Relaxed surfaces of Mg11V10O21 (Cm)

Miller indices refer to the conventional cell with roughly a = 5.2 Å, b = 9.0 Å, c = 17.5 Å, beta = 95.7°. A slab's termination, or an adsorbate's site, needn't be the most stable one. Unless it was free, the lattice is the bulk crystal's, which may come from another functional.

A (113) slab (44 Mg, 84 O and 40 V atoms, net moment 1.1 μB), relaxed in r2SCAN with the first 62 atoms held:
168
Lattice="5.1666 0 0 1.6712 22.9317 0 0 0 28.031" pbc="T T F"
V 1.69 9.684 11.562
V 0.846 2.936 11.688
O 1.675 14.45 11.695
V 1.662 19.191 11.838
O 0.769 7.735 11.86
O 5.16 0.967 11.953
Mg 5.987 12.567 12.041
Mg 5.119 5.839 12.173
O 5.99 17.235 12.161
Mg 5.963 22.033 12.313
O 5.135 10.704 12.392
O 4.318 3.941 12.489
Mg 5.115 15.377 12.493
O 5.09 20.173 12.643
V 4.262 8.752 12.674
V 3.438 1.967 12.786
O 4.261 13.49 12.837
O 3.443 6.759 12.997
V 4.253 18.219 12.968
O 2.565 0.01 13.102
Mg 3.406 11.596 13.171
V 2.533 4.826 13.274
O 3.364 16.282 13.271
Mg 3.386 21.06 13.444
O 2.541 9.732 13.54
Mg 2.541 14.404 13.626
O 1.684 2.914 13.675
V 1.709 7.758 13.801
O 2.515 19.167 13.819
V 0.831 0.985 13.955
O 1.684 12.518 13.966
O 0.828 5.838 14.065
Mg 1.674 17.246 14.099
O 1.657 21.95 14.203
Mg 0.826 10.621 14.304
O 6 15.327 14.381
V 5.112 3.928 14.469
Mg 5.973 20.088 14.576
O 5.143 8.738 14.661
O 4.239 1.995 14.75
Mg 5.13 13.434 14.753
O 5.15 18.21 14.926
V 4.289 6.767 14.954
V 3.446 0.019 15.08
O 4.274 11.533 15.087
V 4.261 16.274 15.23
O 3.368 4.818 15.252
O 4.263 20.981 15.345
Mg 3.42 9.649 15.433
Mg 2.552 2.922 15.565
O 3.423 14.318 15.553
Mg 3.396 19.116 15.706
O 2.568 7.787 15.784
O 1.751 1.024 15.881
Mg 2.548 12.46 15.885
O 2.523 17.256 16.036
V 1.695 5.835 16.066
O 1.694 10.573 16.229
V 2.542 21.982 16.178
O 0.876 3.841 16.39
V 1.686 15.302 16.361
O 1.669 20.024 16.495
Mg 4.967 0.058 7.374
O 5.687 11.558 7.535
Mg 5.708 16.33 7.542
O 5.02 4.842 7.709
O 5.751 21.216 7.672
V 4.957 9.674 7.828
Mg 4.183 3.073 7.858
O 4.963 14.54 7.948
O 4.091 7.943 7.956
Mg 5.014 19.349 7.995
O 3.449 1.148 8.197
V 4.351 12.655 8.176
V 3.494 6.015 8.31
O 4.239 17.382 8.348
V 4.167 22.095 8.438
O 3.365 10.791 8.541
O 2.554 3.951 8.659
Mg 3.378 15.436 8.742
Mg 2.453 8.783 8.763
Mg 1.74 2.023 8.908
O 3.408 20.152 8.851
O 1.7 6.853 9.138
O 2.586 13.567 9.062
Mg 2.581 18.29 9.098
O 0.807 0.174 9.301
V 0.89 4.93 9.26
V 1.634 11.67 9.271
O 1.667 16.378 9.365
V 1.66 21.122 9.541
O 0.817 9.664 9.619
O 5.178 2.953 9.717
Mg 6.006 14.468 9.728
V 5.076 7.744 9.834
O 5.972 19.173 9.839
Mg 4.285 1.056 10.055
O 5.076 12.643 10.126
Mg 5.12 17.316 10.233
O 4.254 5.83 10.262
V 4.261 10.682 10.42
O 5.046 22.097 10.414
V 3.405 3.914 10.574
O 4.255 15.446 10.611
O 3.378 8.762 10.678
Mg 4.239 20.165 10.722
O 2.555 1.958 10.836
Mg 3.388 13.535 10.929
O 3.398 18.234 11.007
V 2.508 6.851 11.07
Mg 1.694 0.074 11.187
O 1.629 4.904 11.319
O 2.549 11.639 11.291
Mg 2.536 16.343 11.377
O 2.541 21.126 11.542
Mg 0.842 8.664 16.591
V 5.137 1.914 16.682
O 5.974 13.372 16.668
Mg 5.996 18.125 16.828
O 5.132 6.783 16.865
Mg 5.138 11.482 16.995
O 5.975 22.924 17.063
V 4.312 4.87 17.216
O 5.124 16.248 17.194
O 4.282 9.603 17.289
V 5.107 20.992 17.349
O 3.414 2.91 17.45
Mg 4.28 14.311 17.481
O 4.296 19.029 17.611
Mg 3.439 7.698 17.705
O 3.42 12.408 17.805
V 2.564 0.979 17.858
Mg 3.417 17.135 17.945
O 2.575 5.795 18.018
Mg 2.52 10.54 18.19
O 3.357 21.979 18.154
O 2.556 15.281 18.325
V 1.652 3.936 18.366
O 1.718 8.694 18.499
V 2.532 20.036 18.524
O 0.865 1.907 18.674
V 1.694 13.329 18.724
O 1.741 18.063 18.733
O 5.91 11.462 18.881
Mg 6.833 22.878 19.027
O 5.106 4.89 19.122
Mg 5.977 16.155 19.123
Mg 0.882 6.761 19.173
Mg 5.142 9.562 19.152
O 5.987 20.996 19.222
V 4.329 2.965 19.324
O 5.115 14.262 19.348
O 4.365 7.719 19.498
V 5.165 19.027 19.577
O 3.547 0.892 19.718
V 4.148 12.306 19.744
O 4.282 17.068 19.807
Mg 3.394 5.766 20.031
O 3.548 10.459 19.987
V 4.267 21.911 20.035
O 2.684 3.784 20.163
Mg 3.518 15.185 20.192
Mg 2.821 8.57 20.339
V 2.009 1.951 20.414
O 2.813 13.374 20.44
O 3.619 19.927 20.376
V 2.699 18.133 20.611
O 2.015 6.902 20.738

A (113) slab (44 Mg, 84 O and 40 V atoms, net moment 4.6 μB), relaxed in r2SCAN with the first 76 atoms held:
168
Lattice="5.1666 0 0 1.6712 22.9317 0 0 0 29.1156" pbc="T T F"
Mg 6.005 14.253 11.573
O 5.174 2.904 11.658
O 5.942 19.092 11.748
Mg 5.162 7.6 11.751
O 5.182 12.375 11.924
V 4.321 0.932 11.952
O 4.306 5.698 12.085
V 5.149 17.117 12.078
V 4.293 10.44 12.228
O 5.071 21.916 12.25
O 4.295 15.147 12.343
Mg 3.451 3.815 12.431
O 3.455 8.484 12.551
Mg 4.255 20.019 12.563
Mg 3.428 13.281 12.703
O 2.6 1.953 12.782
Mg 2.58 6.625 12.883
O 3.454 18.122 12.879
O 2.555 11.422 13.033
V 1.727 0 13.064
O 1.726 4.738 13.227
V 2.574 16.147 13.176
V 1.718 9.467 13.358
O 2.579 20.939 13.387
O 1.701 14.19 13.493
Mg 0.871 2.844 13.561
O 0.829 7.53 13.661
V 1.668 19.006 13.664
Mg 6.017 12.309 13.834
O 5.172 0.981 13.93
Mg 5.172 5.653 14.016
O 5.987 17.095 14.065
O 5.146 10.416 14.209
V 6.011 21.938 14.191
V 5.133 15.165 14.345
O 4.315 3.767 14.356
Mg 4.305 8.494 14.489
O 5.13 20.019 14.455
O 4.288 13.198 14.593
Mg 3.457 1.869 14.694
O 3.464 6.575 14.771
V 4.248 18.108 14.859
Mg 3.438 11.336 14.966
Mg 2.594 4.682 15.143
O 3.375 16.175 15.14
O 4.278 22.919 15.051
O 2.615 9.458 15.316
V 3.425 20.947 15.344
O 1.738 2.781 15.477
V 2.581 14.199 15.47
V 1.725 7.522 15.62
O 2.504 18.998 15.642
O 1.728 12.23 15.735
Mg 0.884 0.898 15.823
O 0.887 5.566 15.944
Mg 1.688 17.102 15.955
Mg 0.861 10.364 16.096
O 1.704 21.967 16.174
Mg 5.179 3.708 16.275
O 6.053 15.204 16.272
O 5.154 8.505 16.426
V 5.997 20.015 16.456
O 4.325 1.821 16.619
V 5.173 13.23 16.568
V 4.317 6.55 16.751
O 5.178 18.022 16.78
O 4.3 11.273 16.885
Mg 5.141 22.859 16.953
O 3.428 4.613 17.053
V 4.268 16.089 17.056
Mg 3.45 9.391 17.226
O 4.276 20.995 17.323
Mg 2.605 2.736 17.409
O 3.419 14.178 17.457
O 2.579 7.499 17.601
V 3.444 19.021 17.583
O 5.48 22.791 7.417
Mg 4.086 14.2 7.767
V 4.812 20.969 7.799
O 3.267 2.745 7.938
O 3.173 12.407 8.048
O 4.059 19.103 7.956
V 2.567 1.058 8.127
Mg 3.307 17.268 8.208
Mg 2.365 10.555 8.445
O 3.192 21.988 8.452
V 1.65 3.864 8.584
O 2.58 15.304 8.566
V 2.384 20.072 8.61
O 1.605 8.722 8.719
V 1.622 13.327 8.826
O 0.838 1.869 8.906
Mg 5.059 0.046 8.961
Mg 0.832 6.827 9.023
O 1.678 18.083 9.039
O 5.989 11.428 9.268
Mg 6.041 16.191 9.287
O 5.176 4.881 9.428
O 5.924 21.009 9.519
V 4.332 2.925 9.611
Mg 5.187 9.518 9.59
O 5.107 14.347 9.682
V 5.108 19.043 9.762
O 4.354 7.655 9.881
V 4.264 12.368 9.938
O 3.413 0.907 10.01
Mg 3.509 5.778 10.128
O 4.277 17.099 10.083
O 3.424 10.429 10.206
V 4.159 21.924 10.288
Mg 3.415 15.234 10.434
O 2.573 3.845 10.5
Mg 2.611 8.525 10.516
O 3.373 20.008 10.688
V 1.709 1.907 10.813
O 2.502 13.351 10.8
O 1.757 6.677 10.938
V 2.528 18.095 10.952
O 0.827 0.005 11.095
Mg 1.698 11.403 11.129
O 1.684 16.136 11.223
Mg 0.869 4.813 11.279
O 0.881 9.502 11.429
V 1.644 21.027 11.459
O 1.734 0.836 17.696
V 2.57 12.223 17.756
Mg 1.751 5.572 17.856
O 2.579 17.101 17.856
O 1.681 10.306 17.999
Mg 2.575 21.902 18.047
O 0.889 3.639 18.199
V 1.715 15.186 18.288
O 1.719 20.017 18.385
Mg 0.844 8.446 18.467
O 5.981 13.23 18.522
Mg 5.122 1.803 18.607
V 6.04 18.055 18.693
O 5.183 6.554 18.775
O 5.986 22.84 18.934
V 5.128 11.228 18.969
O 5.149 16.103 19.034
V 4.352 4.577 19.13
O 4.252 9.335 19.098
O 3.355 2.679 19.292
Mg 5.161 20.973 19.308
Mg 3.442 7.466 19.407
Mg 4.32 14.128 19.404
Mg 2.55 0.83 19.563
O 4.341 19.095 19.583
O 2.602 5.464 19.72
O 3.482 12.228 19.658
V 2.533 10.298 19.919
O 3.448 21.855 19.922
V 3.563 17.081 19.996
V 1.579 3.585 20.148
O 2.711 15.104 20.125
Mg 2.613 19.974 20.221
O 1.853 8.264 20.253
O 0.955 1.666 20.407
V 1.803 13.185 20.356
Mg 1.112 6.453 20.528
O 1.867 18.073 20.57
Mg 1.867 22.68 20.711
O 5.488 4.691 20.908
V 6.172 16.094 20.882
O 6.205 20.833 21.097
Mg 5.459 18.963 21.36
O 4.61 17.232 21.609

A (11-3) slab (33 Mg, 63 O and 30 V atoms, net moment 4.5 μB), relaxed in r2SCAN with the first 50 atoms held:
126
Lattice="5.1666 0 0 1.7669 21.0661 0 0 0 26.6547" pbc="T T F"
O 3.507 6.082 11.248
V 1.781 16.586 11.247
O 4.315 3.22 11.444
Mg 2.637 13.713 11.409
Mg 3.489 10.866 11.546
O 0.018 0.2 11.652
V 4.353 7.976 11.745
O 2.679 18.475 11.76
Mg 5.183 5.049 11.925
O 3.518 15.553 11.989
V 0.902 2.117 12.131
O 4.357 12.714 12.089
O 5.204 9.899 12.208
Mg 3.514 20.304 12.317
O 0.892 6.877 12.413
Mg 4.368 17.428 12.478
O 1.704 4.023 12.61
Mg 5.226 14.552 12.637
Mg 6.083 11.707 12.776
O 2.624 1.055 12.882
V 1.759 8.81 12.932
O 5.218 19.302 12.967
V 2.596 5.852 13.187
O 6.059 16.379 13.196
O 1.78 13.555 13.319
V 3.462 2.994 13.381
Mg 4.334 0.081 13.548
O 2.639 10.726 13.457
O 3.432 7.761 13.704
V 1.789 18.271 13.709
O 4.382 4.865 13.84
Mg 2.644 15.394 13.87
Mg 3.502 12.549 14.005
O 5.196 1.919 14.104
V 4.372 9.642 14.183
O 2.642 20.179 14.242
V 5.176 6.775 14.363
O 3.528 17.206 14.405
V 0.91 3.832 14.604
O 4.369 14.384 14.56
O 5.231 11.566 14.666
Mg 1.757 0.922 14.778
O 0.94 8.609 14.941
V 4.381 19.112 14.939
O 1.748 5.747 15.137
Mg 5.236 16.239 15.102
Mg 6.088 13.392 15.239
O 2.617 2.726 15.345
V 1.785 10.502 15.438
O 5.278 21.002 15.453
O 5.438 6.627 7.529
Mg 1.144 8.308 7.966
V 1.794 5.459 8.146
Mg 2.698 2.565 8.265
O 1.904 10.075 8.443
O 2.708 7.309 8.648
V 5.362 20.717 8.576
Mg 6.18 17.822 8.667
O 3.537 4.347 8.788
Mg 1.914 14.92 8.83
Mg 2.688 11.909 8.942
O 4.293 1.505 8.981
V 4.394 6.248 9.117
Mg 3.495 9.176 9.195
O 2.613 16.779 9.309
O 1.793 19.6 9.251
V 5.266 3.311 9.416
V 0.909 0.462 9.526
O 3.443 13.816 9.525
O 4.318 11.009 9.684
O 5.213 8.207 9.773
Mg 3.489 18.61 9.822
V 4.403 15.753 9.934
O 0.868 5.234 10.022
O 1.803 2.331 10.21
Mg 0.881 10.086 10.223
Mg 5.136 12.87 10.163
O 4.362 20.481 10.408
V 1.777 7.13 10.538
O 5.205 17.658 10.554
V 2.608 4.261 10.656
O 6.091 14.67 10.718
O 1.741 11.861 10.834
V 3.497 1.292 10.916
O 2.635 9.013 11.034
Mg 6.107 19.451 11.111
Mg 2.601 7.582 15.605
O 6.121 18.087 15.628
V 3.494 4.633 15.797
O 1.816 15.225 15.8
O 2.646 12.378 15.938
Mg 4.337 1.763 16.017
O 3.482 9.395 16.113
Mg 1.774 19.947 16.124
O 4.3 6.549 16.299
Mg 2.667 17.016 16.41
O 5.241 3.622 16.52
Mg 3.575 14.244 16.5
O 0.885 0.722 16.682
V 4.417 11.34 16.712
O 3.484 18.882 16.913
V 5.181 8.386 17.007
O 4.405 16.082 16.958
V 0.905 5.514 17.11
O 5.25 13.273 17.106
O 0.959 10.248 17.323
Mg 1.791 2.634 17.414
O 1.794 7.347 17.449
Mg 5.219 17.903 17.44
V 4.318 20.779 17.512
O 2.644 4.488 17.699
Mg 6.053 15.164 17.708
V 1.742 12.204 17.848
O 3.5 1.57 17.856
V 2.693 9.347 18.029
O 6.002 19.812 17.957
V 3.525 6.413 18.212
O 1.637 17.015 18.213
O 3.35 11.02 18.371
Mg 4.348 3.496 18.474
V 0.077 0.651 18.599
O 4.991 5.364 18.695
O 4.004 8.158 18.738
Mg 2.367 18.782 18.67
O 0.644 2.31 19.019
O 3.222 20.481 19.116

A (023) slab (33 Mg, 63 O and 30 V atoms, net moment 2.4 μB), relaxed in r2SCAN with the first 51 atoms held:
126
Lattice="5.1744 0 0 0.8554 21.9658 0 0 0 26.3248" pbc="T T F"
O 3.447 8.582 11.069
V 3.465 3.816 11.161
O 4.297 11.408 11.336
Mg 4.317 16.17 11.281
O 4.345 20.96 11.261
Mg 4.305 6.709 11.502
O 4.297 1.854 11.602
V 5.188 19.044 11.648
O 5.143 14.314 11.731
Mg 5.172 9.539 11.805
O 5.163 4.865 11.972
O 0.86 17.094 11.998
Mg 6.016 21.96 11.992
V 0.863 12.4 12.132
O 0.858 7.66 12.237
V 0.854 2.919 12.321
O 1.717 20.108 12.375
Mg 1.728 15.26 12.461
O 1.707 10.465 12.557
O 1.667 0.992 12.717
Mg 1.717 5.799 12.679
V 2.582 18.146 12.782
O 2.603 13.421 12.887
Mg 2.585 8.629 12.986
O 2.57 3.959 13.127
O 3.455 16.209 13.201
V 3.422 21.078 13.214
V 3.447 11.488 13.313
O 3.441 6.763 13.426
V 3.417 2.014 13.524
Mg 4.312 14.35 13.638
O 4.257 19.149 13.614
O 4.34 9.572 13.714
O 4.341 0.078 13.904
Mg 4.301 4.886 13.862
V 5.188 17.242 13.985
O 5.188 12.482 14.111
Mg 5.166 7.716 14.166
O 5.169 3.032 14.309
V 0.835 20.095 14.327
O 0.869 15.29 14.353
Mg 0.857 10.578 14.49
O 0.852 5.852 14.606
V 0.87 1.086 14.697
Mg 1.722 13.44 14.818
O 1.75 18.23 14.798
O 1.702 8.678 14.872
Mg 1.709 3.979 15.038
O 2.557 21.09 15.138
V 2.593 16.314 15.185
O 2.548 11.584 15.267
Mg 1.058 15.903 7.485
O 1.023 20.73 7.575
Mg 1.82 18.962 7.807
O 1.982 14.138 7.86
O 2.559 17.063 8.241
V 2.622 21.785 8.201
Mg 2.802 12.313 8.348
Mg 2.716 2.759 8.495
O 3.471 19.858 8.543
V 3.534 15.102 8.588
O 3.567 10.491 8.709
V 3.474 5.675 8.834
O 3.497 0.901 8.899
Mg 4.276 17.988 8.911
Mg 4.334 8.631 9.14
O 4.344 13.232 9.117
V 5.148 20.947 9.147
O 4.321 3.744 9.244
O 5.214 16.166 9.394
Mg 5.159 11.337 9.527
V 5.238 1.854 9.623
O 5.134 6.668 9.626
V 0.893 14.199 9.749
O 0.832 18.961 9.677
V 0.817 4.765 9.943
O 0.823 9.479 9.926
O 1.741 12.277 10.108
Mg 1.729 17.082 10.105
O 1.687 21.873 10.081
Mg 1.655 7.632 10.292
O 1.799 2.79 10.423
Mg 2.563 10.4 10.527
V 2.602 19.958 10.471
O 2.654 15.226 10.555
V 2.594 0.838 10.771
O 2.587 5.737 10.755
O 3.466 18.036 10.839
Mg 3.467 13.298 10.983
Mg 2.63 6.849 15.415
O 2.564 2.131 15.463
Mg 3.382 19.23 15.53
O 3.436 14.394 15.57
V 3.411 0.183 15.828
V 3.441 9.651 15.756
O 3.449 4.966 15.856
O 4.287 17.389 15.927
O 4.399 7.766 16.045
Mg 4.334 12.498 16.026
Mg 4.283 3.122 16.322
O 5.039 20.206 16.264
Mg 5.206 5.929 16.437
O 5.199 10.583 16.359
V 5.201 15.403 16.407
O 5.101 1.265 16.699
O 0.842 13.442 16.684
V 1.005 8.706 16.844
O 0.817 4.027 16.895
V 0.794 18.337 16.864
O 1.741 16.49 17.079
V 1.561 21.236 17.095
O 1.63 6.801 17.225
Mg 1.621 11.597 17.152
Mg 1.659 2.155 17.29
O 2.554 19.35 17.378
O 2.328 9.779 17.494
V 2.519 14.494 17.49
Mg 2.393 4.9 17.637
O 2.427 0.243 17.699
V 3.476 17.343 17.841
O 3.225 3.062 18.119
O 4.131 15.649 18.081
V 4.309 20.269 18.201
Mg 3.966 1.21 18.46
O 4.814 18.509 18.602
O 5.621 21.441 18.838

A (112) slab (33 Mg, 63 O and 30 V atoms, net moment 0.7 μB), relaxed in r2SCAN with the first 49 atoms held:
126
Lattice="5.1666 0 0 -0.8961 20.3 0 0 0 26.0767" pbc="T T F"
V -0.035 1.498 11.112
V 4.308 4.477 11.142
Mg 2.563 10.232 11.132
V 1.694 13.112 11.128
Mg 0.829 15.993 11.122
V -0.026 18.898 11.109
Mg 3.425 7.384 11.159
O 3.427 2.629 11.723
O 4.268 17.021 11.748
O 2.575 5.587 11.826
O 1.706 8.414 11.779
O 0.855 11.238 11.774
O -0.044 14.215 11.758
O 3.387 19.981 11.827
V 2.545 0.812 12.441
V 1.721 3.692 12.445
Mg 0.852 6.615 12.435
Mg -0.019 9.461 12.411
V 4.285 12.342 12.405
Mg 3.418 15.223 12.399
V 2.534 18.125 12.426
O 3.396 10.483 13.027
O 1.689 16.227 12.999
O 0.776 19.253 13.041
O 0.8 1.821 13.064
O 0.001 4.837 13.092
O 4.293 7.658 13.066
O 2.547 13.42 13.085
Mg 5.151 0.003 13.69
V 4.294 2.959 13.697
Mg 3.438 5.846 13.712
Mg 2.573 8.692 13.691
Mg 1.705 11.572 13.682
Mg 0.839 14.454 13.678
V -0.018 17.361 13.696
O 3.475 1.048 14.349
O 1.716 6.889 14.342
O 0.865 9.727 14.282
O 0.016 12.661 14.337
O 4.295 15.463 14.287
O 3.454 18.486 14.319
O 2.573 4.071 14.387
V 2.574 16.589 14.941
V 1.668 19.489 14.944
V 1.741 2.168 14.974
Mg 0.858 5.075 14.991
Mg -0.005 7.923 14.964
V 4.293 10.803 14.96
Mg 3.428 13.684 14.954
V 1.543 6.746 7.391
Mg 0.552 9.564 7.422
Mg 3.09 18.288 7.377
V 2.336 3.755 7.474
O 1.548 2.023 8.03
O 0.788 4.943 8.035
O 4.2 10.587 8.015
O 2.397 16.531 8.041
O -0.105 7.795 8.077
O 3.175 13.648 8.067
O 1.579 19.284 8.124
V 0.854 0.114 8.469
Mg 2.683 11.817 8.548
V -0.051 3.043 8.559
V 4.153 5.941 8.579
Mg 3.377 8.909 8.636
V 1.81 14.694 8.581
Mg 0.788 17.497 8.666
O 1.651 9.968 9.148
O 4.238 18.542 9.147
O 4.296 1.219 9.234
O 3.366 4.044 9.243
O 0.875 12.891 9.244
O 2.507 7.127 9.251
O 0.033 15.739 9.306
Mg 4.336 13.919 9.689
Mg 2.576 2.205 9.808
Mg -0.017 11.089 9.766
Mg 3.441 16.711 9.793
V 2.567 19.673 9.849
V 1.709 5.24 9.885
Mg 0.787 8.154 9.908
O 1.732 0.465 10.467
O 0.834 3.359 10.503
O -0.031 6.338 10.538
O 4.257 9.161 10.54
O 3.44 12.034 10.462
O 2.567 14.983 10.495
O 1.714 17.82 10.527
O 0.851 0.327 15.53
O 0.001 3.259 15.632
O 4.327 6.121 15.585
O 3.453 8.923 15.574
O 2.543 11.898 15.591
O 1.747 14.726 15.578
O 0.828 17.662 15.626
Mg 2.616 7.144 16.207
V 1.709 10.048 16.263
Mg 0.816 12.823 16.274
V 0.045 15.83 16.28
V 4.273 18.783 16.311
V 4.298 1.359 16.353
Mg 3.446 4.242 16.352
O 2.593 2.44 16.829
O 3.436 16.937 16.824
O 2.553 19.796 16.813
O 0.862 8.183 16.903
O -0.085 11.086 16.876
O 4.291 13.923 16.867
O 1.753 5.328 16.97
V 1.657 0.612 17.412
Mg 4.332 9.291 17.414
Mg 0.034 6.399 17.507
Mg 3.286 12.096 17.545
V 2.609 15.107 17.501
Mg 1.72 18.018 17.54
Mg 0.723 3.511 17.577
O 0.175 19.199 17.879
O 0.242 1.669 17.982
O 1.709 13.31 18.02
O 4.371 4.715 18.106
O 3.497 7.489 18.051
O 2.726 10.263 18.126
O 1.081 16.232 18.128
V 0.269 14.554 18.446
Mg 2.844 5.731 18.714
V 1.94 8.62 18.681

A (001) slab (22 Mg, 42 O and 20 V atoms, net moment 1 μB), relaxed in r2SCAN with the first 42 atoms held:
84
Lattice="5.1744 0 0 0.0162 8.9349 0 0 0 31.9481" pbc="T T F"
V 2.575 1.47 12.248
V 5.171 5.937 12.248
V 5.162 2.951 12.346
Mg 2.582 4.457 12.297
V 2.583 7.418 12.346
Mg 5.177 8.925 12.297
O 1.667 0.026 13.531
O 4.297 1.436 13.532
O 1.762 2.996 13.532
O 4.262 4.493 13.531
O 1.717 5.903 13.532
O 4.357 7.463 13.532
V 3.417 0.012 14.833
V 0.854 1.517 14.814
V 3.465 2.984 14.815
V 0.838 4.48 14.833
V 3.45 5.984 14.814
V 0.886 7.451 14.815
O 5.169 0.012 16.118
O 2.57 1.514 16.129
O 5.163 2.982 16.141
O 2.59 4.48 16.118
O 5.165 5.981 16.129
O 2.584 7.45 16.141
Mg 1.709 0.014 17.313
Mg 4.301 1.499 17.313
Mg 1.717 2.994 17.313
Mg 4.305 4.482 17.313
Mg 1.722 5.967 17.313
Mg 4.313 7.461 17.313
O 3.437 0.014 18.515
O 0.852 1.501 18.531
O 3.441 2.992 18.531
O 0.858 4.481 18.515
O 3.447 5.968 18.531
O 0.862 7.459 18.531
Mg 5.164 0.012 19.74
Mg 2.576 1.504 19.739
Mg 5.166 2.988 19.738
Mg 2.585 4.48 19.74
Mg 5.172 5.971 19.739
Mg 2.587 7.456 19.738
Mg 3.487 5.944 7.443
Mg 3.545 2.989 7.511
Mg 3.567 8.908 7.517
O 2.688 1.48 8.528
O 2.692 4.47 8.577
O 5.1 5.953 8.599
O 2.697 7.426 8.565
O 5.068 2.998 8.778
O 5.071 8.893 8.798
V 1.711 2.958 9.721
V 1.678 5.959 9.699
V 1.72 8.921 9.719
V 4.372 4.56 9.829
V 4.355 7.326 9.84
V 4.295 1.496 9.87
O 0.844 1.452 11.09
O 3.441 3.047 11.09
O 0.909 4.426 11.079
O 3.38 5.915 11.084
O 0.884 7.48 11.081
O 3.491 8.865 11.089
O 1.744 0.012 20.924
O 4.29 1.515 20.923
O 1.7 3.004 20.926
O 4.308 4.48 20.93
O 1.706 5.955 20.925
O 4.3 7.445 20.923
Mg 3.426 0.012 22.197
V 3.414 2.949 22.186
V 3.417 6.011 22.186
V 0.894 1.492 22.27
Mg 0.893 4.479 22.315
V 0.907 7.467 22.269
O 2.725 4.481 23.168
O 2.719 1.561 23.265
O 2.729 7.401 23.266
O 5.078 3.023 23.393
O 5.084 5.936 23.39
O 5.064 0.011 23.453
Mg 4.295 1.537 24.513
Mg 4.245 4.482 24.528
Mg 4.306 7.422 24.512

A (011) slab (33 Mg, 63 O and 30 V atoms, net moment 2.2 μB), relaxed in r2SCAN with the first 47 atoms held:
126
Lattice="5.1744 0 0 -1.7399 19.5581 0 0 0 26.4062" pbc="T T F"
O 0.878 2.334 11.008
Mg 0.008 12.075 11.038
O 3.456 18.86 11.183
Mg 4.317 9.237 11.252
V 3.433 6.351 11.438
O 2.564 16.078 11.422
O 1.718 13.149 11.559
V 2.583 3.44 11.659
V 1.743 0.479 11.763
O 0.868 10.321 11.808
O 0.011 7.494 12.027
Mg -0.851 17.14 11.97
O 4.357 4.515 12.162
V 3.459 14.268 12.163
O 3.418 1.615 12.401
Mg 2.592 11.395 12.358
O 0.876 18.207 12.526
Mg 1.726 8.557 12.572
O 0.024 15.409 12.721
V 0.886 5.65 12.76
V -0.004 2.674 12.93
O -0.872 12.442 12.931
O 3.453 9.625 13.123
V 2.609 19.365 13.11
Mg 1.733 16.459 13.292
O 2.584 6.829 13.368
O 1.717 3.8 13.548
V 0.868 13.585 13.49
O 0.911 0.926 13.731
Mg 0.006 10.713 13.685
O 3.465 17.512 13.825
Mg 4.313 7.875 13.895
V 3.45 4.978 14.063
O 2.608 14.706 14.095
O 1.761 11.772 14.23
Mg 2.582 2.041 14.269
O 0.862 8.958 14.455
V 0.014 18.669 14.458
Mg -0.857 15.777 14.617
O -0.009 6.146 14.668
O 4.262 3.154 14.801
Mg 3.453 12.903 14.812
O 3.457 0.289 14.98
Mg 2.587 10.029 15.01
Mg 1.722 7.191 15.223
O 0.86 16.815 15.155
O -0.031 14.033 15.394
Mg 1.969 11.161 7.367
V 0.931 8.246 7.61
O 0.289 18.032 7.591
V -0.041 5.436 7.731
O 3.495 12.22 7.909
O -0.668 15.249 7.879
V 4.289 2.516 8.029
Mg 1.778 19.205 8.044
O 2.607 9.467 8.133
O 1.796 6.515 8.235
V 0.8 16.406 8.22
Mg -0.15 13.43 8.36
O 0.814 3.708 8.495
O 0.037 0.714 8.593
Mg -0.85 10.57 8.623
V 3.466 7.667 8.673
V 2.588 4.735 8.854
O 2.574 17.404 8.858
V 1.712 1.9 9.04
O 0.883 11.698 9.073
O 1.746 14.644 9.056
Mg -0.851 18.517 9.168
O 0.008 8.848 9.403
V 3.446 15.64 9.42
O 4.31 5.869 9.583
Mg 2.579 12.821 9.632
O 3.438 3.01 9.803
O 2.605 0.052 9.889
Mg 1.759 9.92 9.948
V 0.89 7.014 10.088
O -0.011 16.725 10.111
Mg 0.005 4.111 10.319
O -0.852 13.838 10.265
V 4.342 1.168 10.48
O 3.468 10.983 10.512
O 2.616 8.157 10.67
Mg 1.736 17.843 10.654
O 1.721 5.198 10.815
Mg 0.864 14.943 10.854
V 0.839 4.318 15.376
O -0.893 11.123 15.543
V -0.021 1.393 15.612
O 3.433 8.278 15.739
V 2.556 18.021 15.703
Mg 1.709 15.084 15.913
O 2.609 5.419 15.963
O 1.743 2.485 16.09
V 0.857 12.234 16.132
Mg -0.036 9.354 16.312
O -0.899 19.113 16.296
O 3.433 16.23 16.461
Mg 4.319 6.456 16.634
O 2.584 13.38 16.675
V 3.478 3.604 16.78
O 1.679 10.381 16.901
V 2.545 0.651 16.975
V -0.004 17.37 17.105
O 0.01 4.686 17.25
O 0.838 7.553 17.171
O 4.23 1.83 17.421
Mg -0.888 14.435 17.41
V 3.371 11.567 17.511
Mg 2.572 8.673 17.626
O 1.726 18.448 17.586
O 0.84 15.611 17.688
V 0.919 2.863 17.926
Mg 1.847 5.797 17.893
O 0.04 12.697 18.043
O 4.3 9.769 18.13
Mg 3.382 19.533 18.243
O 2.385 3.959 18.323
O 3.374 7.014 18.336
V 2.63 16.608 18.324
O 1.44 1.193 18.541
Mg 1.647 13.853 18.513
Mg 0.682 10.918 18.715
O -1.07 17.73 18.652
Mg -0.275 8.049 18.911
O 3.144 14.984 18.973
